Relaxed point defects in Tl2Pt2O7 (Fd-3m)

Each is one defect in a periodic cell, named by the atoms that it adds and removes. Nearby atoms may have rearranged, and its site needn't be the most stable one. Unless it was free, the lattice is the bulk crystal's, which may come from another functional.

O in place of one Tl atom (O57Pt16Tl15, charge -2, atomic moments summing to 0.9 μB), loosely relaxed in r2SCAN:
88
Lattice="0 10.1883 0 -10.1883 0 0 0 0 10.1883" pbc="T T T"
Pt -5.107 0.002 0
Pt -2.564 2.559 0.002
Pt -10.186 5.081 0
Pt -7.629 7.624 0.002
Tl -2.462 7.726 0.046
O -9.891 0.298 0.363
O -1.294 3.831 0.856
O -6.356 8.894 0.856
O -9.072 1.115 1.064
O -6.013 1.264 1.261
O -1.736 1.334 1.337
O -3.843 3.429 1.281
O -8.924 4.175 1.261
O -6.759 6.345 1.281
O -0.854 6.326 1.303
O -3.799 6.389 1.258
O -8.854 8.451 1.337
O -3.861 9.334 1.303
O -6.392 3.796 1.647
O -1.367 8.821 1.756
Pt -5.126 2.535 2.53
Tl -0.094 2.507 2.513
Pt -7.653 5.062 2.53
Tl -2.558 5.105 2.545
Tl -5.083 7.63 2.545
Tl -7.681 10.094 2.513
Pt -2.576 0 2.565
Pt 0 7.612 2.565
O -3.848 1.284 3.426
O -8.904 6.34 3.427
O -1.3 0.851 3.833
O -6.398 1.648 3.783
O -8.539 3.789 3.783
O -4.256 3.814 3.806
O -1.31 3.836 3.837
O -6.374 5.932 3.806
O -1.286 6.759 3.835
O -9.337 8.888 3.833
O -6.352 8.878 3.837
O -3.429 8.902 3.835
O -8.925 1.263 4.165
O -3.823 6.364 4.234
Pt -10.186 0.002 5.078
Pt -7.655 2.533 5.053
Tl -2.56 2.546 5.105
Pt -5.1 5.088 5.087
Tl -0.019 5.114 5.11
Tl -7.642 7.628 5.106
Pt -2.546 7.642 5.114
Tl -5.074 10.169 5.11
O -6.379 3.808 5.929
O -1.262 8.926 5.966
O -6.749 1.277 6.324
O -0.854 1.297 6.335
O -8.91 3.439 6.324
O -8.891 9.333 6.335
O -3.789 1.255 6.396
O -3.83 4.236 6.367
O -8.933 6.399 6.396
O -5.952 6.358 6.367
O -1.661 6.386 6.386
O -3.802 8.527 6.385
O -1.295 3.835 6.761
O -6.353 8.893 6.761
Pt -7.616 0.002 7.604
Tl -5.081 2.544 7.629
Pt -10.186 2.572 7.604
Tl -7.644 5.107 7.629
Pt -2.549 5.112 7.642
Pt -5.076 7.639 7.642
Tl -2.448 0.049 7.738
Tl -10.139 7.74 7.738
O -8.804 1.384 8.393
O -3.811 6.377 8.53
O -6.336 0.852 8.871
O -1.305 1.733 8.871
O -6.35 3.837 8.875
O -3.421 3.826 8.9
O -9.336 3.852 8.871
O -1.265 5.961 8.923
O -6.362 6.767 8.9
O -8.455 8.884 8.872
O -4.227 8.923 8.923
O -1.29 8.898 8.909
O -3.842 1.292 9.33
O -8.896 6.345 9.33
Tl -7.687 2.501 10.069
Tl -5.081 5.107 10.171

O in place of one Pt atom (O57Pt15Tl16, charge -2, atomic moments summing to 1.8 μB), loosely relaxed in r2SCAN:
88
Lattice="0 10.1883 0 -10.1883 0 0 0 0 10.1883" pbc="T T T"
Tl -10.17 0.018 0.006
Pt -2.511 2.545 0.021
Tl -5.101 5.088 0.002
Pt -0.017 5.117 -0.001
Tl -2.558 7.63 0.006
Pt -7.644 7.677 0.021
Pt -5.071 10.171 0
O -1.278 3.839 0.889
O -6.349 8.911 0.889
O -5.988 1.263 1.236
O -3.822 3.39 1.248
O -8.926 4.2 1.236
O -6.799 6.366 1.248
O -3.836 6.352 1.234
O -8.904 1.284 1.291
O -1.649 1.266 1.282
O -0.887 6.375 1.284
O -8.922 8.54 1.282
O -3.814 9.301 1.285
O -6.344 3.844 1.672
O -1.259 8.929 1.675
Pt -5.069 2.518 2.52
Tl -0.019 2.561 2.539
Pt -7.671 5.119 2.52
Pt -0.008 7.65 2.547
Tl -7.627 10.169 2.539
Pt -2.538 10.181 2.547
Tl -2.662 5.112 2.672
Tl -5.076 7.527 2.672
O -3.852 1.214 3.391
O -8.974 6.336 3.391
O -1.284 0.869 3.84
O -6.372 1.658 3.789
O -4.15 3.705 3.751
O -8.53 3.816 3.789
O -1.251 3.819 3.831
O -6.484 6.038 3.751
O -1.249 6.786 3.833
O -9.319 8.904 3.84
O -6.369 8.937 3.831
O -3.402 8.939 3.833
O -8.923 1.265 4.221
O -3.786 6.403 4.184
Pt 0.001 0.001 5.117
Pt -7.653 2.535 5.05
Tl -2.626 2.606 5.102
Tl -0.02 5.093 5.094
Tl -7.582 7.563 5.102
Pt -2.558 7.63 5.065
Tl -5.096 10.168 5.094
O -5.573 4.616 5.158
O -6.355 3.834 5.886
O -1.273 8.916 5.996
O -1.719 6.328 6.339
O -3.861 8.469 6.339
O -3.816 1.189 6.365
O -6.753 1.318 6.366
O -0.851 1.286 6.386
O -8.87 3.435 6.366
O -8.999 6.372 6.365
O -8.902 9.337 6.386
O -3.758 4.05 6.49
O -6.138 6.43 6.49
O -1.213 3.846 6.791
O -6.343 8.975 6.791
Pt -7.621 0.038 7.643
Pt -10.151 2.568 7.643
Tl -0.031 7.661 7.626
Tl -2.527 10.158 7.626
Tl -4.97 2.539 7.704
Pt -2.549 5.051 7.651
Tl -7.649 5.218 7.704
Pt -5.138 7.64 7.651
O -8.882 1.307 8.528
O -3.879 6.31 8.484
O -6.315 0.879 8.894
O -1.231 1.694 8.925
O -6.36 3.828 8.858
O -9.309 3.873 8.894
O -1.285 6.021 8.911
O -4.167 8.903 8.911
O -1.255 8.933 8.937
O -8.494 8.958 8.925
O -3.374 3.841 8.993
O -6.347 6.815 8.994
O -3.772 1.254 9.335
O -8.934 6.417 9.335
Tl -7.623 2.566 10.187

O in place of one Pt atom (O57Pt15Tl16, charge -1, atomic moments summing to 0.9 μB), loosely relaxed in r2SCAN:
88
Lattice="0 10.1883 0 -10.1883 0 0 0 0 10.1883" pbc="T T T"
Tl -10.176 0.036 0.021
Pt -0.01 5.135 0.001
Pt -7.64 7.668 0.013
Pt -2.527 2.575 0.066
O -1.289 3.879 0.909
O -6.339 8.909 0.878
O -5.961 1.269 1.217
O -6.789 6.356 1.243
O -3.835 6.364 1.213
O -8.9 1.293 1.298
O -1.651 1.296 1.316
O -8.95 4.212 1.252
O -0.877 6.405 1.28
O -8.919 8.54 1.278
O -3.802 9.327 1.285
O -3.813 3.431 1.375
O -6.406 3.811 1.658
O -1.265 8.954 1.708
Pt -5.159 2.505 2.544
Pt -7.69 5.107 2.509
Tl -7.66 10.136 2.539
Pt -2.551 0.029 2.573
Tl -0.037 2.557 2.564
Tl -2.562 5.196 2.609
Tl -5.025 7.603 2.611
Pt -10.186 7.667 2.557
O -3.85 1.287 3.437
O -8.958 6.354 3.406
O -6.499 6.027 3.699
O -6.442 1.581 3.754
O -8.544 3.81 3.791
O -1.355 3.817 3.841
O -1.227 6.796 3.843
O -6.377 8.874 3.82
O -3.411 8.955 3.841
O -1.312 0.879 3.884
O -9.324 8.913 3.855
O -4.479 3.696 3.987
O -3.77 6.395 4.113
O -8.982 1.275 4.238
O -5.459 4.474 4.746
Pt -7.65 2.508 5.036
Tl -0.021 5.088 5.095
Pt -2.562 7.623 5.059
Tl -5.1 10.154 5.097
Pt -0.018 10.186 5.135
Tl -2.532 2.575 5.233
Tl -7.586 7.603 5.173
O -6.188 3.693 5.699
O -1.288 8.903 6.018
O -1.722 6.32 6.334
O -3.867 8.45 6.331
O -3.817 1.177 6.379
O -6.755 1.294 6.351
O -0.843 1.278 6.426
O -8.817 3.434 6.385
O -8.987 6.367 6.363
O -6.094 6.395 6.432
O -8.915 9.332 6.396
O -3.712 4.054 6.487
O -1.172 3.864 6.817
O -6.354 8.958 6.788
Pt -7.622 0.029 7.647
Tl -7.597 5.199 7.645
Pt -5.139 7.623 7.636
Tl -0.029 7.655 7.638
Pt -10.13 2.577 7.67
Tl -4.964 2.572 7.669
Pt -2.531 5.055 7.666
Tl -2.544 10.147 7.652
O -8.88 1.297 8.542
O -3.866 6.316 8.472
O -6.357 3.816 8.841
O -6.308 0.879 8.884
O -9.292 3.88 8.911
O -1.273 6.043 8.921
O -4.177 8.903 8.907
O -8.492 8.953 8.93
O -1.242 1.734 8.954
O -3.383 3.86 9.023
O -6.354 6.796 8.973
O -1.245 8.957 8.952
O -3.77 1.276 9.348
O -8.92 6.408 9.32
Tl -7.633 2.556 10.163
Tl -5.102 5.086 10.177
Tl -2.557 7.651 10.168
Pt -5.061 10.182 10.179

O in place of one Pt atom (O57Pt15Tl16, charge -3, atomic moments summing to 0.9 μB), loosely relaxed in r2SCAN:
88
Lattice="0 10.1883 0 -10.1883 0 0 0 0 10.1883" pbc="T T T"
Tl -10.178 0.01 0.009
Pt -2.52 2.54 0.016
Tl -7.621 2.568 0.012
Tl -5.097 5.092 0.01
Pt -0.007 5.106 0.009
Tl -2.559 7.629 0
Pt -7.649 7.668 0.015
Pt -5.082 10.182 0.009
O -1.28 3.834 0.89
O -6.355 8.908 0.89
O -3.835 3.39 1.224
O -6.799 6.354 1.224
O -3.829 6.36 1.236
O -8.916 1.272 1.276
O -6.009 1.264 1.255
O -1.658 1.264 1.281
O -8.924 4.18 1.255
O -0.887 6.361 1.295
O -8.924 8.531 1.281
O -3.827 9.302 1.295
O -6.332 3.856 1.696
O -1.265 8.923 1.678
Pt -5.049 2.524 2.524
Pt -7.664 5.139 2.524
Pt -0.008 7.645 2.548
Pt -2.544 10.18 2.548
Tl -0.002 2.556 2.554
Tl -7.632 10.186 2.554
Tl -2.65 5.115 2.681
Tl -5.073 7.538 2.681
O -3.85 1.212 3.397
O -8.976 6.339 3.397
O -4.066 3.716 3.718
O -6.472 6.122 3.718
O -1.295 0.866 3.841
O -6.355 1.678 3.821
O -8.51 3.834 3.821
O -1.21 3.825 3.84
O -1.244 6.785 3.841
O -9.322 8.893 3.841
O -3.403 8.944 3.842
O -6.363 8.978 3.84
O -8.941 1.247 4.182
O -3.775 6.414 4.195
O -5.748 4.441 4.91
Tl -5.093 0.004 5.098
Pt -7.674 2.514 5.086
Tl -2.639 2.657 5.11
Tl -10.184 5.095 5.098
Tl -7.531 7.55 5.11
Pt -2.546 7.642 5.071
Pt -0.006 10.183 5.104
O -6.412 3.777 5.905
O -1.265 8.924 6.021
O -3.816 1.211 6.366
O -6.766 1.294 6.381
O -0.855 1.292 6.374
O -8.895 3.423 6.381
O -1.715 6.337 6.351
O -8.977 6.373 6.365
O -3.852 8.474 6.351
O -8.896 9.333 6.374
O -3.767 4.109 6.476
O -6.079 6.421 6.476
O -1.22 3.843 6.795
O -6.345 8.969 6.795
Tl -0.023 7.653 7.63
Tl -2.536 10.165 7.63
Pt -7.628 0.023 7.652
Pt -10.165 2.56 7.652
Tl -4.98 2.596 7.657
Pt -2.538 5.053 7.662
Tl -7.592 5.208 7.657
Pt -5.135 7.65 7.662
O -8.893 1.295 8.528
O -3.861 6.328 8.486
O -6.33 0.881 8.904
O -1.244 1.678 8.925
O -6.362 3.826 8.881
O -9.308 3.859 8.903
O -1.266 6.021 8.927
O -8.511 8.944 8.925
O -4.167 8.922 8.927
O -1.258 8.93 8.941
O -3.378 3.841 8.986
O -6.348 6.81 8.986
O -3.794 1.268 9.33
O -8.92 6.395 9.33

Tl in place of one O atom (O55Pt16Tl17, charge +1), loosely relaxed in r2SCAN:
88
Lattice="0 10.1883 0 -10.1883 0 0 0 0 10.1883" pbc="T T T"
Tl -7.761 2.428 0.114
O -1.287 3.87 0.817
O -6.319 8.901 0.817
O -5.804 1.325 1.221
O -8.864 4.385 1.221
O -1.765 1.268 1.283
O -3.779 3.435 1.287
O -0.889 6.343 1.276
O -6.754 6.409 1.287
O -3.836 6.353 1.254
O -8.92 8.423 1.283
O -3.846 9.299 1.276
O -6.288 3.9 1.706
O -1.384 8.804 1.75
Tl -9.904 0.285 2.259
Tl -7.213 0.084 2.46
Tl -10.104 2.975 2.461
Pt -5.043 2.592 2.557
Pt -7.596 5.145 2.557
Tl -2.595 5.114 2.563
Pt -0.026 7.548 2.575
Tl -5.075 7.594 2.563
Pt -2.641 10.162 2.575
O -3.848 1.271 3.436
O -8.917 6.341 3.436
O -6.321 1.729 3.831
O -4.21 3.838 3.848
O -8.46 3.868 3.831
O -6.35 5.978 3.848
O -1.298 6.719 3.844
O -3.47 8.891 3.844
O -1.387 0.799 3.933
O -1.307 3.857 3.853
O -9.389 8.802 3.933
O -6.332 8.881 3.853
O -3.825 6.363 4.244
O -8.922 1.266 4.311
Pt -7.639 2.549 5.095
Tl -2.565 2.554 5.111
Pt -5.095 5.093 5.119
Tl -0.017 5.114 5.14
Tl -7.634 7.623 5.111
Pt -2.56 7.628 5.107
Tl -5.074 10.171 5.14
Pt -0.027 10.162 5.186
O -6.367 3.821 5.974
O -1.297 8.892 6.016
O -6.752 1.26 6.322
O -8.929 3.436 6.322
O -3.836 1.291 6.383
O -0.889 1.272 6.391
O -3.839 4.217 6.387
O -5.971 6.349 6.387
O -8.897 6.353 6.383
O -1.696 6.364 6.372
O -3.824 8.492 6.372
O -8.916 9.3 6.391
O -1.302 3.84 6.755
O -6.348 8.886 6.755
Pt -0.011 2.594 7.585
Pt -2.571 5.094 7.642
Pt -5.094 7.617 7.642
Tl -0.016 7.597 7.623
Pt -7.594 10.177 7.585
Tl -2.592 10.172 7.623
Tl -5.126 2.559 7.673
Tl -7.63 5.063 7.672
O -8.859 1.329 8.341
O -3.839 6.35 8.519
O -6.285 0.839 8.832
O -9.349 3.903 8.832
O -1.287 1.732 8.864
O -3.427 3.822 8.914
O -1.301 5.98 8.897
O -6.367 6.761 8.913
O -8.457 8.902 8.864
O -4.208 8.887 8.897
O -1.302 8.887 8.882
O -6.422 3.767 8.968
O -3.778 1.26 9.301
O -8.929 6.41 9.301
Tl -10.093 0.095 9.755
Pt -0.012 5.147 10.143
Pt -5.042 10.177 10.143
Pt -2.549 2.55 10.186
Tl -5.126 5.063 10.176
Pt -7.639 7.639 10.186
Tl -2.562 7.626 10.181

Tl in place of one O atom (O55Pt16Tl17, charge +3), loosely relaxed in r2SCAN:
88
Lattice="0 10.1883 0 -10.1883 0 0 0 0 10.1883" pbc="T T T"
Pt -2.564 2.546 0.002
Pt -7.643 7.624 0.001
O -1.298 3.855 0.836
O -6.333 8.891 0.836
O -5.902 1.325 1.222
O -8.863 4.286 1.222
O -1.769 1.264 1.282
O -3.817 3.434 1.271
O -0.88 6.337 1.273
O -6.754 6.371 1.271
O -3.823 6.365 1.254
O -8.924 8.42 1.282
O -3.851 9.308 1.273
O -6.343 3.846 1.686
O -1.303 8.886 1.745
Tl -9.832 0.356 2.189
Tl -7.204 0.012 2.535
Pt -5.08 2.578 2.548
Tl -10.176 2.985 2.535
Pt -7.611 5.109 2.548
Tl -2.608 5.122 2.568
Tl -5.066 7.58 2.568
Pt -0.019 7.557 2.566
Pt -2.632 10.169 2.566
O -3.851 1.273 3.427
O -8.915 6.337 3.427
O -1.303 0.802 3.849
O -6.333 1.711 3.844
O -4.229 3.82 3.83
O -8.478 3.855 3.844
O -6.368 5.96 3.83
O -1.293 6.731 3.84
O -9.386 8.886 3.849
O -3.457 8.895 3.84
O -1.348 3.889 3.894
O -6.299 8.841 3.894
O -3.828 6.36 4.239
O -8.924 1.265 4.314
Pt -7.643 2.545 5.11
Tl -2.568 2.554 5.115
Pt -5.1 5.089 5.103
Tl -7.634 7.621 5.115
Pt -2.558 7.63 5.105
Tl -0.02 5.122 5.154
Tl -5.066 10.168 5.154
Pt -0.019 10.17 5.177
O -6.368 3.82 5.97
O -1.293 8.896 6.003
O -6.754 1.275 6.363
O -3.823 1.293 6.369
O -0.879 1.273 6.397
O -8.913 3.434 6.363
O -3.825 4.231 6.373
O -8.895 6.365 6.369
O -5.958 6.363 6.373
O -1.691 6.36 6.374
O -3.828 8.498 6.374
O -8.915 9.309 6.397
O -1.282 3.821 6.774
O -6.368 8.906 6.774
Tl -5.083 2.578 7.63
Pt -0.001 2.578 7.626
Tl -7.61 5.106 7.63
Pt -2.555 5.089 7.646
Pt -5.099 7.633 7.646
Tl -0.02 7.58 7.612
Pt -7.61 10.187 7.626
Tl -2.608 10.168 7.612
O -8.863 1.326 8.447
O -3.826 6.363 8.504
O -1.348 8.841 8.845
O -6.342 0.861 8.889
O -1.298 1.712 8.88
O -9.327 3.846 8.889
O -6.35 3.838 8.897
O -3.422 3.821 8.915
O -1.282 5.96 8.915
O -6.367 6.766 8.915
O -8.477 8.891 8.879
O -4.228 8.906 8.915
O -3.817 1.275 9.301
O -8.913 6.372 9.301
Tl -10.176 0.012 9.748
Pt -5.08 -0.001 10.157
Tl -7.609 2.58 10.155
Tl -5.083 5.106 10.157
Pt -0.001 5.109 10.157
Tl -2.568 7.621 10.18

Tl in place of one O atom (O55Pt16Tl17, charge -1, atomic moments summing to 1.8 μB), loosely relaxed in r2SCAN:
88
Lattice="0 10.1883 0 -10.1883 0 0 0 0 10.1883" pbc="T T T"
Tl -7.78 2.408 0.138
O -1.316 3.891 0.807
O -6.298 8.873 0.807
O -5.777 1.343 1.205
O -8.845 4.411 1.205
O -1.818 1.262 1.279
O -3.791 3.446 1.279
O -0.89 6.34 1.269
O -6.742 6.397 1.279
O -3.831 6.358 1.255
O -8.926 8.37 1.279
O -3.849 9.299 1.269
O -6.284 3.904 1.713
O -1.421 8.767 1.771
Tl -9.931 0.257 2.277
Tl -7.261 0.125 2.429
Tl -10.063 2.927 2.429
Pt -5.036 2.6 2.562
Tl -2.576 5.101 2.55
Pt -7.588 5.152 2.562
Pt -0.034 7.529 2.58
Tl -5.088 7.612 2.55
Pt -2.659 10.155 2.58
O -3.846 1.279 3.436
O -8.909 6.342 3.437
O -1.296 3.855 3.844
O -6.334 8.892 3.844
O -6.293 1.743 3.866
O -4.204 3.845 3.853
O -8.446 3.895 3.866
O -6.343 5.984 3.853
O -1.307 6.707 3.855
O -3.481 8.881 3.855
O -1.416 0.778 3.962
O -9.411 8.772 3.962
O -3.825 6.363 4.235
O -8.921 1.267 4.36
Pt -7.627 2.561 5.119
Tl -2.55 2.551 5.096
Pt -5.088 5.101 5.12
Tl -0.004 5.102 5.125
Tl -7.638 7.639 5.096
Pt -2.566 7.623 5.113
Tl -5.086 10.184 5.125
Pt -0.032 10.156 5.202
O -6.352 3.836 5.988
O -1.306 8.882 6.026
O -6.742 1.267 6.338
O -8.921 3.447 6.338
O -3.831 1.293 6.377
O -0.889 1.28 6.39
O -3.833 4.22 6.38
O -8.896 6.358 6.377
O -5.969 6.355 6.38
O -1.686 6.364 6.373
O -3.825 8.502 6.373
O -8.909 9.3 6.39
O -1.307 3.845 6.751
O -6.343 8.882 6.751
Pt -0.016 2.6 7.582
Pt -2.572 5.101 7.635
Pt -5.088 7.616 7.635
Tl -0.003 7.611 7.633
Pt -7.588 10.173 7.582
Tl -2.578 10.185 7.633
Tl -5.127 2.556 7.675
Tl -7.632 5.061 7.675
O -8.844 1.344 8.32
O -3.833 6.356 8.517
O -6.286 0.833 8.832
O -1.32 1.741 8.838
O -9.355 3.902 8.832
O -8.447 8.869 8.838
O -3.44 3.836 8.9
O -1.306 5.983 8.892
O -6.352 6.748 8.9
O -4.205 8.882 8.892
O -1.298 8.89 8.878
O -6.43 3.758 8.978
O -3.793 1.267 9.29
O -8.921 6.395 9.29
Tl -10.066 0.123 9.796
Pt -0.015 5.15 10.136
Pt -5.039 10.173 10.136
Pt -2.572 2.56 10.175
Tl -5.127 5.062 10.179
Pt -7.629 7.617 10.175
Tl -2.55 7.638 10.185

Tl in place of one O atom (O55Pt16Tl17, charge -3), loosely relaxed in r2SCAN:
88
Lattice="0 10.1883 0 -10.1883 0 0 0 0 10.1883" pbc="T T T"
Tl -2.539 7.649 0
Tl -7.797 2.392 0.16
O -1.353 3.921 0.794
O -6.268 8.835 0.794
O -5.749 1.363 1.185
O -8.825 4.439 1.184
O -1.863 1.262 1.274
O -3.805 3.455 1.274
O -0.888 6.342 1.262
O -6.733 6.384 1.274
O -3.827 6.362 1.255
O -8.926 8.325 1.275
O -3.846 9.3 1.262
O -6.282 3.907 1.72
O -1.447 8.741 1.788
Tl -9.947 0.241 2.302
Tl -7.296 0.158 2.389
Tl -10.031 2.893 2.389
Tl -2.564 5.091 2.541
Tl -5.097 7.624 2.541
Pt -5.032 2.606 2.567
Pt -7.582 5.156 2.567
Pt -0.037 7.516 2.583
Pt -2.672 10.152 2.583
O -3.845 1.285 3.435
O -8.904 6.343 3.435
O -1.293 3.852 3.84
O -6.336 8.896 3.84
O -6.268 1.753 3.899
O -4.201 3.849 3.859
O -8.435 3.921 3.899
O -6.339 5.987 3.859
O -1.317 6.698 3.865
O -3.49 8.872 3.865
O -1.443 0.76 3.99
O -9.428 8.745 3.99
O -3.827 6.362 4.226
O -8.921 1.267 4.407
Tl -5.098 0.007 5.112
Tl -2.538 2.547 5.086
Pt -7.618 2.571 5.141
Tl -10.181 5.09 5.112
Pt -5.083 5.106 5.122
Tl -7.642 7.65 5.086
Pt -2.572 7.617 5.118
Pt -0.037 10.151 5.218
O -6.339 3.85 6.004
O -1.317 8.871 6.036
O -6.734 1.273 6.352
O -3.827 1.293 6.373
O -0.888 1.284 6.393
O -8.915 3.455 6.352
O -3.828 4.221 6.375
O -8.896 6.361 6.373
O -5.967 6.36 6.375
O -1.679 6.361 6.373
O -3.827 8.51 6.373
O -8.904 9.301 6.393
O -1.312 3.849 6.748
O -6.34 8.877 6.748
Tl -2.565 0.006 7.642
Pt -0.019 2.605 7.581
Pt -2.575 5.106 7.629
Tl -10.182 7.623 7.642
Pt -5.083 7.614 7.629
Pt -7.583 10.169 7.581
Tl -5.13 2.553 7.676
Tl -7.635 5.058 7.676
O -8.826 1.362 8.302
O -3.828 6.361 8.514
O -6.284 0.827 8.831
O -1.353 1.753 8.814
O -9.361 3.904 8.831
O -8.435 8.835 8.814
O -3.458 3.851 8.886
O -1.312 5.986 8.887
O -6.338 6.731 8.886
O -4.202 8.876 8.887
O -1.295 8.893 8.879
O -6.436 3.752 8.984
O -3.805 1.273 9.279
O -8.916 6.383 9.279
Tl -10.035 0.154 9.841
Pt -0.02 5.155 10.13
Pt -5.033 10.169 10.13
Pt -2.595 2.57 10.164
Tl -5.128 5.06 10.182
Pt -7.618 7.593 10.164

Tl in place of one O atom (O55Pt16Tl17, charge +2, atomic moments summing to 0.9 μB), loosely relaxed in r2SCAN:
88
Lattice="0 10.1883 0 -10.1883 0 0 0 0 10.1883" pbc="T T T"
Tl -7.68 2.508 0.037
Pt -2.557 2.547 0
Pt -7.641 7.632 0
O -1.294 3.864 0.826
O -6.325 8.894 0.826
O -5.844 1.319 1.228
O -8.869 4.344 1.228
O -1.767 1.266 1.281
O -3.796 3.434 1.281
O -0.887 6.342 1.275
O -6.754 6.392 1.281
O -3.831 6.358 1.253
O -8.923 8.421 1.281
O -3.846 9.302 1.275
O -6.312 3.876 1.703
O -1.337 8.851 1.743
Tl -9.862 0.326 2.219
Tl -7.203 0.048 2.498
Tl -10.14 2.985 2.499
Pt -5.058 2.585 2.556
Pt -7.603 5.13 2.556
Tl -2.602 5.119 2.566
Tl -5.069 7.586 2.566
Pt -0.022 7.555 2.569
Pt -2.634 10.166 2.569
O -3.846 1.271 3.433
O -8.917 6.342 3.433
O -6.325 1.721 3.84
O -4.218 3.831 3.84
O -8.467 3.864 3.84
O -6.357 5.97 3.84
O -1.295 6.727 3.842
O -3.461 8.893 3.842
O -1.337 0.805 3.883
O -1.328 3.874 3.875
O -9.384 8.852 3.883
O -6.314 8.86 3.874
O -3.826 6.362 4.243
O -8.923 1.266 4.312
Pt -7.641 2.547 5.103
Tl -2.566 2.554 5.113
Pt -5.098 5.091 5.113
Tl -0.019 5.119 5.148
Tl -7.634 7.622 5.113
Pt -2.559 7.63 5.106
Tl -5.07 10.17 5.148
Pt -0.022 10.166 5.18
O -6.368 3.82 5.973
O -1.295 8.894 6.007
O -6.755 1.266 6.342
O -8.923 3.434 6.343
O -3.831 1.293 6.377
O -0.886 1.271 6.392
O -3.834 4.223 6.381
O -8.895 6.358 6.377
O -5.966 6.354 6.381
O -1.695 6.362 6.373
O -3.827 8.494 6.373
O -8.917 9.302 6.392
O -1.293 3.831 6.764
O -6.357 8.895 6.764
Pt -0.01 2.585 7.604
Pt -2.565 5.091 7.644
Pt -5.097 7.624 7.644
Tl -0.019 7.587 7.615
Pt -7.603 10.179 7.604
Tl -2.602 10.17 7.615
Tl -5.107 2.566 7.654
Tl -7.623 5.081 7.654
O -8.869 1.319 8.389
O -3.834 6.354 8.512
O -6.312 0.844 8.858
O -1.294 1.721 8.871
O -6.386 3.802 8.932
O -3.425 3.821 8.915
O -9.344 3.876 8.858
O -1.293 5.971 8.904
O -6.368 6.763 8.915
O -8.467 8.894 8.871
O -4.218 8.896 8.904
O -1.328 8.86 8.86
O -3.796 1.266 9.302
O -8.922 6.392 9.301
Tl -10.14 0.048 9.748
Tl -5.107 5.081 10.169
Pt -0.009 5.13 10.15
Tl -2.566 7.622 10.18
Pt -5.058 10.179 10.15

Tl in place of one O atom (O55Pt16Tl17, charge -2, atomic moments summing to 0.9 μB), loosely relaxed in r2SCAN:
88
Lattice="0 10.1883 0 -10.1883 0 0 0 0 10.1883" pbc="T T T"
Tl -2.542 7.647 -0.001
Tl -7.796 2.392 0.137
O -1.32 3.888 0.808
O -6.3 8.868 0.808
O -5.773 1.35 1.201
O -8.838 4.416 1.201
O -1.849 1.253 1.271
O -3.797 3.452 1.279
O -0.888 6.333 1.27
O -6.736 6.391 1.279
O -3.828 6.361 1.255
O -8.935 8.339 1.271
O -3.856 9.3 1.27
O -6.284 3.904 1.715
O -1.448 8.74 1.788
Tl -9.951 0.237 2.261
Tl -7.279 0.149 2.434
Tl -10.04 2.91 2.434
Tl -2.57 5.097 2.546
Tl -5.092 7.618 2.546
Pt -5.036 2.605 2.565
Pt -7.584 5.153 2.565
Pt -0.035 7.517 2.586
Pt -2.671 10.153 2.586
O -3.847 1.284 3.439
O -8.904 6.341 3.44
O -1.295 3.856 3.845
O -6.333 8.894 3.845
O -6.274 1.751 3.888
O -4.202 3.848 3.855
O -8.437 3.914 3.888
O -6.341 5.986 3.855
O -1.313 6.7 3.862
O -3.488 8.875 3.862
O -1.426 0.773 3.965
O -9.415 8.762 3.965
O -3.826 6.363 4.232
O -8.917 1.271 4.37
Tl -5.088 0 5.124
Tl -2.545 2.549 5.093
Pt -7.622 2.566 5.128
Pt -5.085 5.103 5.12
Tl 0 5.101 5.124
Tl -7.639 7.644 5.093
Pt -2.568 7.621 5.116
Pt -0.031 10.158 5.198
O -6.345 3.843 5.996
O -1.308 8.88 6.024
O -6.735 1.271 6.341
O -8.917 3.453 6.341
O -3.827 1.294 6.378
O -0.886 1.285 6.381
O -3.831 4.223 6.378
O -8.894 6.362 6.378
O -5.965 6.357 6.378
O -1.682 6.367 6.377
O -3.821 8.507 6.377
O -8.904 9.302 6.381
O -1.311 3.851 6.747
O -6.337 8.877 6.747
Tl -2.567 0.005 7.641
Pt -0.018 2.605 7.574
Pt -2.573 5.105 7.634
Tl -10.184 7.622 7.641
Pt -5.084 7.615 7.633
Pt -7.584 10.17 7.574
Tl -5.129 2.555 7.677
Tl -7.633 5.06 7.676
O -8.834 1.355 8.293
O -3.828 6.36 8.518
O -6.288 0.83 8.83
O -1.345 1.752 8.815
O -9.359 3.9 8.83
O -8.437 8.844 8.816
O -3.449 3.844 8.892
O -1.305 5.981 8.892
O -6.345 6.739 8.892
O -4.207 8.883 8.892
O -1.296 8.893 8.878
O -6.434 3.755 8.981
O -3.805 1.272 9.289
O -8.917 6.384 9.289
Tl -10.039 0.15 9.816
Pt -0.016 5.145 10.137
Pt -5.043 10.172 10.137
Pt -2.585 2.567 10.17
Tl -5.127 5.061 10.18
Pt -7.621 7.604 10.171
